Relaxed structures from a DFT study of these cases:
- a 2-atom Ir cluster on Pt(111)
- a single Ir adatom on Pt(111)
- a 3-atom Ir cluster on Pt(111)
- a 4-atom Ir cluster on Pt(111)
- a 5-atom Ir cluster on Pt(111)
- a 6-atom Ir cluster on Pt(111)

They can include metastable forms and reference structures, such as a clean host or a free molecule. Learned potentials proposed many of the starting structures, and made any amorphous part.

A slab (Ir3Pt64, net moment 5.6 μB), relaxed in r2SCAN+rVV10 with the first 32 atoms held:
67
Lattice="11.1036 0 0 5.5518 9.616 0 0 0 25.3" pbc="T T F"
Pt 1.388 0.801 2
Pt 4.164 0.801 2
Pt 6.94 0.801 2
Pt 9.716 0.801 2
Pt 2.776 3.205 2
Pt 5.552 3.205 2
Pt 8.328 3.205 2
Pt 11.104 3.205 2
Pt 4.164 5.609 2
Pt 6.94 5.609 2
Pt 9.716 5.609 2
Pt 12.492 5.609 2
Pt 5.552 8.013 2
Pt 8.328 8.013 2
Pt 11.104 8.013 2
Pt 13.879 8.013 2
Pt 2.776 1.603 4.266
Pt 5.552 1.603 4.266
Pt 8.328 1.603 4.266
Pt 11.104 1.603 4.266
Pt 4.164 4.007 4.266
Pt 6.94 4.007 4.266
Pt 9.716 4.007 4.266
Pt 12.492 4.007 4.266
Pt 5.552 6.411 4.266
Pt 8.328 6.411 4.266
Pt 11.104 6.411 4.266
Pt 13.879 6.411 4.266
Pt 6.94 8.815 4.266
Pt 9.716 8.815 4.266
Pt 12.492 8.815 4.266
Pt 15.267 8.815 4.266
Pt 0.001 0.003 6.522
Pt 5.546 0.006 6.514
Pt 8.332 0.019 6.493
Pt 1.419 2.415 6.522
Pt 4.151 2.407 6.548
Pt 6.918 2.41 6.536
Pt 9.742 2.412 6.487
Pt 2.777 4.804 6.525
Pt 5.546 4.793 6.528
Pt 8.33 4.798 6.501
Pt 11.11 4.817 6.5
Pt 4.164 7.206 6.529
Pt 6.938 7.225 6.539
Pt 9.699 7.224 6.533
Pt 12.481 7.221 6.506
Pt 8.329 9.602 6.547
Pt 7.023 5.513 8.714
Pt 4.172 0.805 8.824
Pt 6.96 0.773 8.808
Pt 1.409 0.859 8.809
Pt 9.716 0.87 8.804
Pt 8.411 3.178 8.789
Pt 11.134 3.234 8.807
Pt 9.766 5.618 8.793
Pt 12.483 5.649 8.798
Pt 4.144 5.763 8.771
Pt 11.094 8.027 8.82
Pt 13.831 8.079 8.79
Pt 5.487 8.171 8.829
Pt 5.676 3.115 8.869
Pt 2.756 3.224 8.913
Pt 8.351 8.038 8.927
Ir 4.352 4.177 10.69
Ir 6.667 6.99 10.664
Ir 5.512 5.604 12.102

A slab (Ir3Pt64), relaxed in RPBE with the first 32 atoms held:
67
Lattice="11.2939 0 0 5.6469 9.7808 0 0 0 25.7336" pbc="T T F"
Pt 1.412 0.815 2.034
Pt 4.235 0.815 2.034
Pt 7.059 0.815 2.034
Pt 9.883 0.815 2.034
Pt 2.824 3.26 2.034
Pt 5.647 3.26 2.034
Pt 8.471 3.26 2.034
Pt 11.294 3.26 2.034
Pt 4.235 5.705 2.034
Pt 7.059 5.705 2.034
Pt 9.883 5.705 2.034
Pt 12.706 5.705 2.034
Pt 5.647 8.15 2.034
Pt 8.471 8.15 2.034
Pt 11.294 8.15 2.034
Pt 14.117 8.15 2.034
Pt 2.824 1.631 4.339
Pt 5.647 1.631 4.339
Pt 8.471 1.631 4.339
Pt 11.294 1.631 4.339
Pt 4.235 4.076 4.339
Pt 7.059 4.076 4.339
Pt 9.883 4.076 4.339
Pt 12.706 4.076 4.339
Pt 5.647 6.521 4.339
Pt 8.471 6.521 4.339
Pt 11.294 6.521 4.339
Pt 14.117 6.521 4.339
Pt 7.059 8.966 4.339
Pt 9.883 8.966 4.339
Pt 12.706 8.966 4.339
Pt 15.529 8.966 4.339
Pt 5.679 0.003 6.62
Pt 11.263 0.003 6.619
Pt 2.824 4.883 6.613
Pt 5.646 4.855 6.644
Pt 8.471 4.87 6.613
Pt 11.296 4.855 6.644
Pt 7.041 7.319 6.592
Pt 9.901 7.319 6.592
Pt 12.725 7.349 6.59
Pt 15.511 7.349 6.59
Pt 8.471 9.77 6.626
Pt 8.471 0.053 6.692
Pt 1.411 2.435 6.654
Pt 4.237 2.435 6.653
Pt 7.051 2.437 6.671
Pt 9.891 2.437 6.671
Pt 1.393 0.604 8.866
Pt 4.255 0.604 8.865
Pt 2.824 3.477 8.915
Pt 7.071 5.705 8.939
Pt 9.872 5.705 8.939
Pt 4.233 5.803 8.932
Pt 12.711 5.804 8.932
Pt 8.472 8.007 8.91
Pt 5.608 8.091 8.93
Pt 11.335 8.091 8.93
Pt 8.472 3.259 8.962
Pt 5.625 3.4 9.034
Pt 11.318 3.4 9.034
Pt 14.118 8.192 8.974
Pt 7.076 0.815 9.131
Pt 9.867 0.814 9.131
Ir 2.824 1.774 10.771
Ir 5.23 1.782 10.933
Ir 11.712 1.782 10.932

A slab (Ir3Pt64), relaxed in PBEsol with the first 32 atoms held:
67
Lattice="11.0829 0 0 5.5415 9.5981 0 0 0 25.2529" pbc="T T F"
Pt 1.386 0.799 1.996
Pt 4.156 0.799 1.996
Pt 6.927 0.799 1.996
Pt 9.698 0.799 1.996
Pt 2.771 3.199 1.996
Pt 5.542 3.199 1.996
Pt 8.312 3.199 1.996
Pt 11.083 3.199 1.996
Pt 4.156 5.599 1.996
Pt 6.927 5.599 1.996
Pt 9.698 5.599 1.996
Pt 12.469 5.599 1.996
Pt 5.542 7.998 1.996
Pt 8.312 7.998 1.996
Pt 11.083 7.998 1.996
Pt 13.853 7.998 1.996
Pt 2.771 1.6 4.258
Pt 5.542 1.6 4.258
Pt 8.312 1.6 4.258
Pt 11.083 1.6 4.258
Pt 4.156 4 4.258
Pt 6.927 4 4.258
Pt 9.698 4 4.258
Pt 12.469 4 4.258
Pt 5.542 6.399 4.258
Pt 8.312 6.399 4.258
Pt 11.083 6.399 4.258
Pt 13.853 6.399 4.258
Pt 6.927 8.799 4.258
Pt 9.698 8.799 4.258
Pt 12.469 8.799 4.258
Pt 15.239 8.799 4.258
Pt 5.573 0.002 6.495
Pt 11.052 0.002 6.495
Pt 1.384 2.392 6.531
Pt 4.158 2.392 6.531
Pt 6.92 2.394 6.545
Pt 9.705 2.394 6.545
Pt 2.771 4.796 6.49
Pt 5.54 4.773 6.516
Pt 8.313 4.783 6.493
Pt 11.085 4.773 6.516
Pt 6.911 7.185 6.475
Pt 9.714 7.185 6.475
Pt 12.486 7.213 6.473
Pt 15.222 7.213 6.473
Pt 8.313 9.585 6.494
Pt 8.312 0.048 6.564
Pt 1.372 0.608 8.693
Pt 4.171 0.608 8.693
Pt 8.313 7.872 8.748
Pt 8.313 3.201 8.795
Pt 5.521 3.33 8.85
Pt 11.105 3.33 8.85
Pt 2.771 3.4 8.752
Pt 6.938 5.601 8.77
Pt 9.689 5.601 8.77
Pt 4.153 5.689 8.764
Pt 12.473 5.689 8.764
Pt 5.507 7.947 8.764
Pt 11.119 7.948 8.764
Pt 13.854 8.038 8.8
Pt 6.94 0.802 8.941
Pt 9.685 0.801 8.941
Ir 2.771 1.731 10.586
Ir 5.154 1.744 10.728
Ir 11.472 1.744 10.728

A slab (Ir3Pt64, net moment 0.8 μB), relaxed in RPBE with the first 32 atoms held:
67
Lattice="11.2939 0 0 5.6469 9.7808 0 0 0 25.7336" pbc="T T F"
Pt 1.412 0.815 2.034
Pt 4.235 0.815 2.034
Pt 7.059 0.815 2.034
Pt 9.883 0.815 2.034
Pt 2.824 3.26 2.034
Pt 5.647 3.26 2.034
Pt 8.471 3.26 2.034
Pt 11.294 3.26 2.034
Pt 4.235 5.705 2.034
Pt 7.059 5.705 2.034
Pt 9.883 5.705 2.034
Pt 12.706 5.705 2.034
Pt 5.647 8.15 2.034
Pt 8.471 8.15 2.034
Pt 11.294 8.15 2.034
Pt 14.117 8.15 2.034
Pt 2.824 1.631 4.339
Pt 5.647 1.631 4.339
Pt 8.471 1.631 4.339
Pt 11.294 1.631 4.339
Pt 4.235 4.076 4.339
Pt 7.059 4.076 4.339
Pt 9.883 4.076 4.339
Pt 12.706 4.076 4.339
Pt 5.647 6.521 4.339
Pt 8.471 6.521 4.339
Pt 11.294 6.521 4.339
Pt 14.117 6.521 4.339
Pt 7.059 8.966 4.339
Pt 9.883 8.966 4.339
Pt 12.706 8.966 4.339
Pt 15.529 8.966 4.339
Pt 2.821 0.003 6.623
Pt 5.634 0.013 6.616
Pt 8.474 0.02 6.594
Pt 1.436 2.45 6.645
Pt 9.895 2.439 6.597
Pt 7.035 2.461 6.627
Pt 8.446 4.905 6.627
Pt 11.28 4.879 6.594
Pt 14.112 4.891 6.636
Pt 9.866 7.343 6.616
Pt 12.691 7.346 6.607
Pt 15.527 7.342 6.636
Pt 5.656 9.76 6.644
Pt 4.227 2.468 6.655
Pt 5.639 4.896 6.681
Pt 7.036 7.334 6.655
Pt 7.074 0.786 8.939
Pt 8.537 3.224 8.929
Pt 9.916 5.711 8.938
Pt 12.597 5.731 8.919
Pt 4.027 5.827 8.876
Pt 11.254 8.176 8.945
Pt 14.043 8.235 8.919
Pt 1.4 0.825 8.964
Pt 4.217 0.818 8.95
Pt 9.884 0.833 8.952
Pt 5.79 3.148 9.001
Pt 11.282 3.254 8.952
Pt 7.228 5.641 9
Pt 8.461 8.169 8.95
Pt 2.736 3.231 9.087
Pt 5.63 8.245 9.087
Ir 4.385 4.129 10.824
Ir 5.677 6.369 10.824
Ir 4.966 5.286 12.81

A slab (Ir3Pt64), relaxed in PBEsol with the first 32 atoms held:
67
Lattice="11.0829 0 0 5.5415 9.5981 0 0 0 25.2529" pbc="T T F"
Pt 1.386 0.799 1.996
Pt 4.156 0.799 1.996
Pt 6.927 0.799 1.996
Pt 9.698 0.799 1.996
Pt 2.771 3.199 1.996
Pt 5.542 3.199 1.996
Pt 8.312 3.199 1.996
Pt 11.083 3.199 1.996
Pt 4.156 5.599 1.996
Pt 6.927 5.599 1.996
Pt 9.698 5.599 1.996
Pt 12.469 5.599 1.996
Pt 5.542 7.998 1.996
Pt 8.312 7.998 1.996
Pt 11.083 7.998 1.996
Pt 13.853 7.998 1.996
Pt 2.771 1.6 4.258
Pt 5.542 1.6 4.258
Pt 8.312 1.6 4.258
Pt 11.083 1.6 4.258
Pt 4.156 4 4.258
Pt 6.927 4 4.258
Pt 9.698 4 4.258
Pt 12.469 4 4.258
Pt 5.542 6.399 4.258
Pt 8.312 6.399 4.258
Pt 11.083 6.399 4.258
Pt 13.853 6.399 4.258
Pt 6.927 8.799 4.258
Pt 9.698 8.799 4.258
Pt 12.469 8.799 4.258
Pt 15.239 8.799 4.258
Pt 2.77 0.002 6.503
Pt 5.53 0.011 6.495
Pt 8.316 0.017 6.476
Pt 1.407 2.402 6.518
Pt 4.149 2.418 6.531
Pt 6.909 2.412 6.501
Pt 9.71 2.394 6.477
Pt 8.294 4.811 6.501
Pt 11.072 4.79 6.475
Pt 13.847 4.797 6.51
Pt 6.909 7.198 6.531
Pt 9.684 7.205 6.495
Pt 12.455 7.208 6.487
Pt 15.239 7.208 6.509
Pt 5.551 9.581 6.518
Pt 5.536 4.804 6.555
Pt 3.968 5.711 8.703
Pt 1.376 0.808 8.79
Pt 4.143 0.801 8.784
Pt 6.942 0.773 8.769
Pt 9.699 0.816 8.778
Pt 5.676 3.094 8.823
Pt 8.374 3.167 8.759
Pt 11.073 3.195 8.778
Pt 7.088 5.539 8.823
Pt 9.731 5.604 8.768
Pt 12.373 5.624 8.753
Pt 8.306 8.014 8.784
Pt 11.049 8.021 8.776
Pt 13.787 8.074 8.753
Pt 2.689 3.173 8.899
Pt 5.525 8.088 8.899
Ir 4.299 4.048 10.63
Ir 5.574 6.256 10.63
Ir 4.864 5.194 12.585

A slab (Ir4Pt64, net moment 8.1 μB), relaxed in r2SCAN+rVV10 with the first 32 atoms held:
68
Lattice="11.1036 0 0 5.5518 9.616 0 0 0 25.3" pbc="T T F"
Pt 1.388 0.801 2
Pt 4.164 0.801 2
Pt 6.94 0.801 2
Pt 9.716 0.801 2
Pt 2.776 3.205 2
Pt 5.552 3.205 2
Pt 8.328 3.205 2
Pt 11.104 3.205 2
Pt 4.164 5.609 2
Pt 6.94 5.609 2
Pt 9.716 5.609 2
Pt 12.492 5.609 2
Pt 5.552 8.013 2
Pt 8.328 8.013 2
Pt 11.104 8.013 2
Pt 13.879 8.013 2
Pt 2.776 1.603 4.266
Pt 5.552 1.603 4.266
Pt 8.328 1.603 4.266
Pt 11.104 1.603 4.266
Pt 4.164 4.007 4.266
Pt 6.94 4.007 4.266
Pt 9.716 4.007 4.266
Pt 12.492 4.007 4.266
Pt 5.552 6.411 4.266
Pt 8.328 6.411 4.266
Pt 11.104 6.411 4.266
Pt 13.879 6.411 4.266
Pt 6.94 8.815 4.266
Pt 9.716 8.815 4.266
Pt 12.492 8.815 4.266
Pt 15.267 8.815 4.266
Pt 8.311 0.015 6.55
Pt 4.106 2.398 6.482
Pt 6.965 2.383 6.498
Pt 9.748 2.384 6.526
Pt 5.495 4.837 6.467
Pt 8.358 4.794 6.499
Pt 13.839 4.811 6.549
Pt 12.479 7.215 6.524
Pt 15.238 7.24 6.546
Pt 6.913 7.257 6.483
Pt 5.552 9.6 6.548
Pt 8.334 9.607 6.511
Pt 5.562 0.005 6.553
Pt 1.398 2.408 6.551
Pt 11.083 4.811 6.553
Pt 9.717 7.195 6.556
Pt 5.54 3.149 8.537
Pt 6.98 5.643 8.536
Pt 1.397 0.792 8.826
Pt 4.145 0.773 8.824
Pt 9.757 0.758 8.843
Pt 8.485 3.112 8.831
Pt 12.419 5.631 8.847
Pt 4.002 5.702 8.82
Pt 8.345 8.039 8.827
Pt 11.083 8.025 8.846
Pt 13.825 8.067 8.842
Pt 11.157 3.191 8.852
Pt 6.945 0.769 9.003
Pt 2.733 3.189 8.977
Pt 9.747 5.618 9.007
Pt 5.545 8.052 8.979
Ir 6.646 2.775 10.784
Ir 4.549 3.976 10.775
Ir 7.853 4.867 10.78
Ir 5.767 6.079 10.776

A slab (Ir4Pt64, net moment 12.4 μB), relaxed in r2SCAN+rVV10 with the first 32 atoms held:
68
Lattice="11.1036 0 0 5.5518 9.616 0 0 0 25.3" pbc="T T F"
Pt 1.388 0.801 2
Pt 4.164 0.801 2
Pt 6.94 0.801 2
Pt 9.716 0.801 2
Pt 2.776 3.205 2
Pt 5.552 3.205 2
Pt 8.328 3.205 2
Pt 11.104 3.205 2
Pt 4.164 5.609 2
Pt 6.94 5.609 2
Pt 9.716 5.609 2
Pt 12.492 5.609 2
Pt 5.552 8.013 2
Pt 8.328 8.013 2
Pt 11.104 8.013 2
Pt 13.879 8.013 2
Pt 2.776 1.603 4.266
Pt 5.552 1.603 4.266
Pt 8.328 1.603 4.266
Pt 11.104 1.603 4.266
Pt 4.164 4.007 4.266
Pt 6.94 4.007 4.266
Pt 9.716 4.007 4.266
Pt 12.492 4.007 4.266
Pt 5.552 6.411 4.266
Pt 8.328 6.411 4.266
Pt 11.104 6.411 4.266
Pt 13.879 6.411 4.266
Pt 6.94 8.815 4.266
Pt 9.716 8.815 4.266
Pt 12.492 8.815 4.266
Pt 15.267 8.815 4.266
Pt 0.002 0.005 6.531
Pt 2.795 0.011 6.532
Pt 4.149 2.395 6.533
Pt 6.916 2.391 6.513
Pt 9.736 2.386 6.507
Pt 12.474 2.414 6.533
Pt 5.55 4.81 6.528
Pt 8.322 4.835 6.508
Pt 13.872 4.811 6.514
Pt 4.175 7.219 6.497
Pt 6.945 7.212 6.531
Pt 9.715 7.193 6.533
Pt 12.49 7.205 6.515
Pt 11.088 9.608 6.533
Pt 13.88 9.614 6.528
Pt 11.09 4.801 6.55
Pt 8.356 3.221 8.586
Pt 6.992 0.624 8.766
Pt 1.416 0.791 8.829
Pt 2.742 3.216 8.814
Pt 5.424 3.34 8.766
Pt 12.487 5.607 8.831
Pt 4.124 5.671 8.81
Pt 13.913 7.949 8.81
Pt 5.572 8.025 8.828
Pt 8.332 8.043 8.829
Pt 11.096 7.979 8.814
Pt 9.814 0.729 8.912
Pt 11.181 3.179 8.916
Pt 6.926 5.731 8.912
Pt 9.731 5.69 8.916
Pt 4.131 0.783 8.955
Ir 5.773 1.731 10.723
Ir 8.316 1.746 10.765
Ir 7.058 3.925 10.765
Ir 9.572 3.924 10.813

A slab (Ir4Pt64, net moment 8.8 μB), relaxed in r2SCAN+rVV10 with the first 32 atoms held:
68
Lattice="11.1036 0 0 5.5518 9.616 0 0 0 25.3" pbc="T T F"
Pt 1.388 0.801 2
Pt 4.164 0.801 2
Pt 6.94 0.801 2
Pt 9.716 0.801 2
Pt 2.776 3.205 2
Pt 5.552 3.205 2
Pt 8.328 3.205 2
Pt 11.104 3.205 2
Pt 4.164 5.609 2
Pt 6.94 5.609 2
Pt 9.716 5.609 2
Pt 12.492 5.609 2
Pt 5.552 8.013 2
Pt 8.328 8.013 2
Pt 11.104 8.013 2
Pt 13.879 8.013 2
Pt 2.776 1.603 4.266
Pt 5.552 1.603 4.266
Pt 8.328 1.603 4.266
Pt 11.104 1.603 4.266
Pt 4.164 4.007 4.266
Pt 6.94 4.007 4.266
Pt 9.716 4.007 4.266
Pt 12.492 4.007 4.266
Pt 5.552 6.411 4.266
Pt 8.328 6.411 4.266
Pt 11.104 6.411 4.266
Pt 13.879 6.411 4.266
Pt 6.94 8.815 4.266
Pt 9.716 8.815 4.266
Pt 12.492 8.815 4.266
Pt 15.267 8.815 4.266
Pt 2.775 0.013 6.528
Pt 5.558 0.015 6.528
Pt 1.387 2.404 6.543
Pt 4.166 2.413 6.519
Pt 6.946 2.404 6.542
Pt 9.718 2.436 6.506
Pt 2.784 4.807 6.52
Pt 5.548 4.806 6.519
Pt 8.321 4.801 6.527
Pt 11.114 4.801 6.528
Pt 4.167 7.218 6.542
Pt 6.93 7.21 6.527
Pt 9.718 7.214 6.491
Pt 12.506 7.211 6.529
Pt 5.58 9.603 6.506
Pt 13.856 9.603 6.507
Pt 9.72 0.805 8.566
Pt 4.165 0.802 8.82
Pt 2.798 3.219 8.828
Pt 5.534 3.218 8.828
Pt 4.165 5.589 8.828
Pt 6.942 5.612 8.819
Pt 9.718 5.638 8.802
Pt 12.492 5.611 8.82
Pt 8.352 8.002 8.802
Pt 11.084 8.003 8.802
Pt 1.492 0.786 8.889
Pt 6.84 0.785 8.889
Pt 8.294 3.307 8.888
Pt 11.141 3.305 8.889
Pt 5.62 7.935 8.887
Pt 13.814 7.936 8.888
Ir 8.425 1.552 10.733
Ir 11.013 1.551 10.737
Ir 15.271 8.925 10.733
Ir 9.715 0.802 12.647

A slab (Ir4Pt64, net moment 1.8 μB), relaxed in RPBE with the first 32 atoms held:
68
Lattice="11.2939 0 0 5.6469 9.7808 0 0 0 25.7336" pbc="T T F"
Pt 1.412 0.815 2.034
Pt 4.235 0.815 2.034
Pt 7.059 0.815 2.034
Pt 9.883 0.815 2.034
Pt 2.824 3.26 2.034
Pt 5.647 3.26 2.034
Pt 8.471 3.26 2.034
Pt 11.294 3.26 2.034
Pt 4.235 5.705 2.034
Pt 7.059 5.705 2.034
Pt 9.883 5.705 2.034
Pt 12.706 5.705 2.034
Pt 5.647 8.15 2.034
Pt 8.471 8.15 2.034
Pt 11.294 8.15 2.034
Pt 14.117 8.15 2.034
Pt 2.824 1.631 4.339
Pt 5.647 1.631 4.339
Pt 8.471 1.631 4.339
Pt 11.294 1.631 4.339
Pt 4.235 4.076 4.339
Pt 7.059 4.076 4.339
Pt 9.883 4.076 4.339
Pt 12.706 4.076 4.339
Pt 5.647 6.521 4.339
Pt 8.471 6.521 4.339
Pt 11.294 6.521 4.339
Pt 14.117 6.521 4.339
Pt 7.059 8.966 4.339
Pt 9.883 8.966 4.339
Pt 12.706 8.966 4.339
Pt 15.529 8.966 4.339
Pt 4.183 2.444 6.591
Pt 7.087 2.426 6.61
Pt 9.912 2.429 6.637
Pt 5.595 4.922 6.579
Pt 8.502 4.877 6.61
Pt 12.696 7.343 6.634
Pt 7.035 7.384 6.591
Pt 8.479 9.777 6.617
Pt 5.665 0.007 6.665
Pt 8.458 0.015 6.659
Pt 1.427 2.455 6.655
Pt 11.276 4.896 6.658
Pt 14.087 4.9 6.668
Pt 9.886 7.318 6.665
Pt 15.507 7.359 6.668
Pt 5.647 9.765 6.656
Pt 5.639 3.202 8.672
Pt 7.107 5.743 8.672
Pt 1.424 0.81 8.969
Pt 4.218 0.788 8.961
Pt 9.93 0.77 8.99
Pt 8.648 3.16 9.01
Pt 11.358 3.244 8.99
Pt 12.635 5.73 8.99
Pt 4.069 5.804 9.013
Pt 8.486 8.182 8.961
Pt 11.274 8.164 8.994
Pt 14.062 8.203 8.99
Pt 2.777 3.252 9.149
Pt 5.632 8.198 9.15
Pt 7.076 0.776 9.168
Pt 9.926 5.713 9.167
Ir 6.75 2.839 10.941
Ir 4.645 4.038 10.945
Ir 7.979 4.966 10.941
Ir 5.886 6.188 10.945

A slab (Ir4Pt64), relaxed in PBEsol with the first 32 atoms held:
68
Lattice="11.0829 0 0 5.5415 9.5981 0 0 0 25.2529" pbc="T T F"
Pt 1.386 0.799 1.996
Pt 4.156 0.799 1.996
Pt 6.927 0.799 1.996
Pt 9.698 0.799 1.996
Pt 2.771 3.199 1.996
Pt 5.542 3.199 1.996
Pt 8.312 3.199 1.996
Pt 11.083 3.199 1.996
Pt 4.156 5.599 1.996
Pt 6.927 5.599 1.996
Pt 9.698 5.599 1.996
Pt 12.469 5.599 1.996
Pt 5.542 7.998 1.996
Pt 8.312 7.998 1.996
Pt 11.083 7.998 1.996
Pt 13.853 7.998 1.996
Pt 2.771 1.6 4.258
Pt 5.542 1.6 4.258
Pt 8.312 1.6 4.258
Pt 11.083 1.6 4.258
Pt 4.156 4 4.258
Pt 6.927 4 4.258
Pt 9.698 4 4.258
Pt 12.469 4 4.258
Pt 5.542 6.399 4.258
Pt 8.312 6.399 4.258
Pt 11.083 6.399 4.258
Pt 13.853 6.399 4.258
Pt 6.927 8.799 4.258
Pt 9.698 8.799 4.258
Pt 12.469 8.799 4.258
Pt 15.239 8.799 4.258
Pt 5.557 0.006 6.544
Pt 8.299 0.012 6.533
Pt 1.396 2.406 6.531
Pt 4.102 2.392 6.47
Pt 6.955 2.379 6.486
Pt 9.727 2.383 6.509
Pt 5.491 4.829 6.452
Pt 8.345 4.786 6.486
Pt 11.067 4.806 6.533
Pt 13.823 4.806 6.541
Pt 9.701 7.184 6.544
Pt 12.457 7.206 6.512
Pt 15.219 7.223 6.541
Pt 6.907 7.251 6.469
Pt 5.541 9.586 6.531
Pt 8.321 9.594 6.501
Pt 5.532 3.152 8.51
Pt 6.964 5.633 8.51
Pt 1.395 0.796 8.797
Pt 4.141 0.78 8.799
Pt 9.736 0.763 8.813
Pt 8.468 3.111 8.825
Pt 11.136 3.187 8.812
Pt 12.407 5.622 8.815
Pt 4.01 5.686 8.83
Pt 8.323 8.024 8.799
Pt 11.064 8.01 8.824
Pt 13.804 8.042 8.816
Pt 6.942 0.759 8.978
Pt 2.722 3.19 8.961
Pt 9.742 5.607 8.977
Pt 5.527 8.048 8.96
Ir 6.621 2.775 10.734
Ir 4.545 3.957 10.741
Ir 7.836 4.879 10.734
Ir 5.775 6.085 10.741

A slab (Ir4Pt64), relaxed in RPBE with the first 32 atoms held:
68
Lattice="11.2939 0 0 5.6469 9.7808 0 0 0 25.7336" pbc="T T F"
Pt 1.412 0.815 2.034
Pt 4.235 0.815 2.034
Pt 7.059 0.815 2.034
Pt 9.883 0.815 2.034
Pt 2.824 3.26 2.034
Pt 5.647 3.26 2.034
Pt 8.471 3.26 2.034
Pt 11.294 3.26 2.034
Pt 4.235 5.705 2.034
Pt 7.059 5.705 2.034
Pt 9.883 5.705 2.034
Pt 12.706 5.705 2.034
Pt 5.647 8.15 2.034
Pt 8.471 8.15 2.034
Pt 11.294 8.15 2.034
Pt 14.117 8.15 2.034
Pt 2.824 1.631 4.339
Pt 5.647 1.631 4.339
Pt 8.471 1.631 4.339
Pt 11.294 1.631 4.339
Pt 4.235 4.076 4.339
Pt 7.059 4.076 4.339
Pt 9.883 4.076 4.339
Pt 12.706 4.076 4.339
Pt 5.647 6.521 4.339
Pt 8.471 6.521 4.339
Pt 11.294 6.521 4.339
Pt 14.117 6.521 4.339
Pt 7.059 8.966 4.339
Pt 9.883 8.966 4.339
Pt 12.706 8.966 4.339
Pt 15.529 8.966 4.339
Pt 2.819 0.013 6.635
Pt 5.652 0.013 6.635
Pt 4.236 2.452 6.624
Pt 9.883 2.475 6.619
Pt 2.829 4.888 6.624
Pt 5.642 4.888 6.624
Pt 8.463 4.881 6.635
Pt 11.303 4.881 6.635
Pt 7.047 7.335 6.635
Pt 9.883 7.337 6.596
Pt 12.719 7.335 6.635
Pt 5.673 9.767 6.619
Pt 14.093 9.767 6.62
Pt 7.064 2.444 6.651
Pt 12.702 2.444 6.651
Pt 15.53 7.342 6.651
Pt 9.884 0.817 8.705
Pt 9.883 5.733 8.941
Pt 8.494 8.139 8.941
Pt 11.272 8.139 8.941
Pt 1.52 0.802 9.046
Pt 4.236 0.816 8.955
Pt 6.952 0.801 9.046
Pt 2.847 3.275 8.965
Pt 5.626 3.275 8.965
Pt 8.431 3.362 9.046
Pt 11.335 3.362 9.046
Pt 4.236 5.681 8.965
Pt 7.061 5.707 8.955
Pt 12.706 5.707 8.955
Pt 5.715 8.067 9.046
Pt 14.051 8.067 9.046
Ir 8.568 1.575 10.903
Ir 11.198 1.575 10.903
Ir 15.529 9.079 10.903
Ir 9.883 0.816 12.83

A slab (Ir4Pt64), relaxed in PBEsol with the first 32 atoms held:
68
Lattice="11.0829 0 0 5.5415 9.5981 0 0 0 25.2529" pbc="T T F"
Pt 1.386 0.799 1.996
Pt 4.156 0.799 1.996
Pt 6.927 0.799 1.996
Pt 9.698 0.799 1.996
Pt 2.771 3.199 1.996
Pt 5.542 3.199 1.996
Pt 8.312 3.199 1.996
Pt 11.083 3.199 1.996
Pt 4.156 5.599 1.996
Pt 6.927 5.599 1.996
Pt 9.698 5.599 1.996
Pt 12.469 5.599 1.996
Pt 5.542 7.998 1.996
Pt 8.312 7.998 1.996
Pt 11.083 7.998 1.996
Pt 13.853 7.998 1.996
Pt 2.771 1.6 4.258
Pt 5.542 1.6 4.258
Pt 8.312 1.6 4.258
Pt 11.083 1.6 4.258
Pt 4.156 4 4.258
Pt 6.927 4 4.258
Pt 9.698 4 4.258
Pt 12.469 4 4.258
Pt 5.542 6.399 4.258
Pt 8.312 6.399 4.258
Pt 11.083 6.399 4.258
Pt 13.853 6.399 4.258
Pt 6.927 8.799 4.258
Pt 9.698 8.799 4.258
Pt 12.469 8.799 4.258
Pt 15.239 8.799 4.258
Pt 2.768 0.011 6.51
Pt 5.545 0.011 6.51
Pt 4.156 2.407 6.503
Pt 6.93 2.399 6.527
Pt 9.698 2.43 6.497
Pt 12.466 2.399 6.527
Pt 2.777 4.797 6.503
Pt 5.536 4.797 6.503
Pt 8.305 4.792 6.51
Pt 11.091 4.792 6.51
Pt 6.917 7.197 6.51
Pt 9.698 7.199 6.476
Pt 12.479 7.197 6.51
Pt 15.239 7.203 6.527
Pt 5.568 9.584 6.497
Pt 13.828 9.584 6.497
Pt 9.699 0.801 8.55
Pt 4.157 0.801 8.781
Pt 2.791 3.212 8.797
Pt 5.523 3.212 8.796
Pt 4.157 5.578 8.796
Pt 6.928 5.601 8.781
Pt 9.698 5.625 8.77
Pt 12.469 5.6 8.781
Pt 8.335 7.987 8.77
Pt 11.062 7.987 8.77
Pt 1.485 0.783 8.864
Pt 6.828 0.783 8.864
Pt 8.279 3.295 8.864
Pt 11.117 3.295 8.864
Pt 5.607 7.923 8.864
Pt 13.789 7.923 8.864
Ir 8.4 1.549 10.705
Ir 10.995 1.55 10.705
Ir 15.239 8.901 10.704
Ir 9.698 0.801 12.603
